Relaxed structures: Cmc21 SrBi2Ta2O9(100) on I-42m Ag2ZnSnS4(001)

1 cell of SrBi2Ta2O9(100) on 1 of Ag2ZnSnS4(001), with [010] along [100]; the film is strained by −1.2% and −1.5% in the plane and +1.3% along its normal. The learned potential PET-MAD placed the film on the substrate, for up to three pairs of terminations. DFT then relaxed up to 6 Å on each side of the interface, with the rest of the substrate held and the rest of the film rigid, and the same atoms of each slab alone.

The strained slab of Cmc21 SrBi2Ta2O9(100) alone (8 Bi, 36 O, 4 Sr and 8 Ta atoms), relaxed in r2SCAN+rVV10:
56
Lattice="5.4507 0 0 0 5.4507 0 0 0 38.4" pbc="T T F"
O 0.302 1.259 6.622
O 1.061 3.985 6.618
Bi 1.657 0.182 7.683
Bi 5.163 2.91 7.687
O 1.411 2.522 9.028
O 5.415 5.242 9.03
O 3.287 1.037 10.734
Ta 2.017 2.552 10.818
O 3.537 3.763 10.752
Ta 4.809 5.279 10.82
O 0.603 1.238 11.299
O 0.771 3.962 11.306
O 2.27 2.488 12.929
Sr 4.781 2.619 12.928
O 4.551 5.242 12.93
Sr 2.053 5.34 12.927
O 0.555 1.283 14.678
O 0.805 3.996 14.658
O 3.589 3.706 15.047
O 3.223 0.97 15.065
Ta 2.046 2.555 15.062
Ta 4.789 5.28 15.065
O 1.727 2.515 16.92
O 5.111 5.211 16.918
Bi 1.957 0.144 17.943
Bi 4.968 2.87 17.921
O 0.667 1.377 19.219
O 3.392 1.377 19.181
O 0.761 4.109 19.222
O 3.488 4.11 19.177
Bi 4.684 0.139 20.453
Bi 2.243 2.87 20.477
O 4.452 2.521 21.48
O 2.383 5.209 21.481
O 0.502 0.976 23.332
Ta 4.77 2.555 23.337
Ta 2.063 5.28 23.333
O 0.857 3.713 23.361
O 3.284 1.279 23.724
O 3.526 3.994 23.74
O 4.996 2.488 25.472
Sr 2.056 2.619 25.471
O 1.826 5.242 25.473
Sr 4.779 5.34 25.47
O 3.328 1.237 27.104
O 3.498 3.961 27.094
Ta 4.744 2.55 27.584
O 0.815 3.757 27.646
Ta 2.082 5.277 27.58
O 0.558 1.031 27.658
O 4.151 2.534 29.376
O 2.678 5.252 29.373
Bi 4.373 0.171 30.708
Bi 2.445 2.899 30.703
O 3.03 1.257 31.784
O 3.777 3.986 31.792
